Relaxed surfaces of PbS2 (P-3m1)

Miller indices refer to the conventional cell with roughly a = 3.8 Å, c = 5.8 Å. A slab's termination, or an adsorbate's site, needn't be the most stable one. Unless it was free, the lattice is the bulk crystal's, which may come from another functional.

A (10-10) slab (5 Pb and 10 S atoms), relaxed in r2SCAN+rVV10:
15
Lattice="3.8232 0 0 0 5.7547 0 0 0 29.8713" pbc="T T F"
S 0 4.619 6.922
Pb 1.912 5.53 8.359
S 0 1.469 9.367
S 1.912 4.167 10.574
Pb 0 0.027 11.617
S 1.912 1.535 12.731
S 0 4.236 13.824
Pb 1.912 0 14.936
S 0 1.519 16.047
S 1.912 4.22 17.14
Pb 0 5.728 18.255
S 1.912 1.587 19.298
S 0 4.285 20.505
Pb 1.912 0.225 21.512
S 0 1.136 22.949

A (11-21) slab (20 Pb and 40 S atoms), relaxed in r2SCAN+rVV10 with the first 28 atoms held:
60
Lattice="6.622 0 0 0 12.1278 0 0 0 32.5613" pbc="T T F"
S 4.415 1.6 12.652
S 1.104 7.664 12.652
Pb 0 3.051 13.134
Pb 3.311 9.115 13.134
S 2.207 4.502 13.616
S 5.518 10.566 13.616
S 1.104 0.997 14.467
S 4.415 7.061 14.467
Pb 3.311 2.448 14.948
Pb 0 8.512 14.948
S 5.518 3.899 15.43
S 2.207 9.963 15.43
S 4.415 0.395 16.281
S 1.104 6.459 16.281
Pb 0 1.846 16.763
Pb 3.311 7.909 16.763
S 2.207 3.296 17.245
S 5.518 9.36 17.245
S 4.415 5.856 18.095
S 1.104 11.92 18.095
Pb 3.311 1.243 18.577
Pb 0 7.307 18.577
S 5.518 2.694 19.059
S 2.207 8.758 19.059
S 1.104 5.253 19.909
S 4.415 11.317 19.909
Pb 0 0.64 20.391
Pb 3.311 6.704 20.391
S 1.316 3.866 7.047
Pb 0.142 10.842 7.573
S 2.531 11.954 7.795
S 5.33 6.264 7.877
Pb 3.346 4.846 7.985
S 4.537 2.783 8.997
S 1.151 8.848 9.061
Pb 0.019 4.368 9.36
Pb 3.261 10.525 9.68
S 5.622 11.721 9.926
S 2.179 5.753 10.114
S 1.129 2.259 10.773
S 4.358 8.344 10.757
Pb 6.609 9.692 11.294
Pb 3.311 3.626 11.36
S 5.491 5.101 11.75
S 2.169 11.222 11.898
S 5.495 8.201 20.833
S 2.195 1.974 20.989
S 1.099 10.581 21.537
S 4.324 4.734 21.923
Pb 6.616 6.172 22.15
Pb 3.276 11.92 22.326
S 2.236 7.621 22.689
S 5.377 1.359 22.783
S 1.159 3.891 23.53
Pb 6.575 11.377 23.717
S 4.59 9.955 23.786
Pb 3.243 5.682 24.211
S 1.995 0.182 24.678
S 6.422 4.346 24.967
S 6.38 6.353 24.991
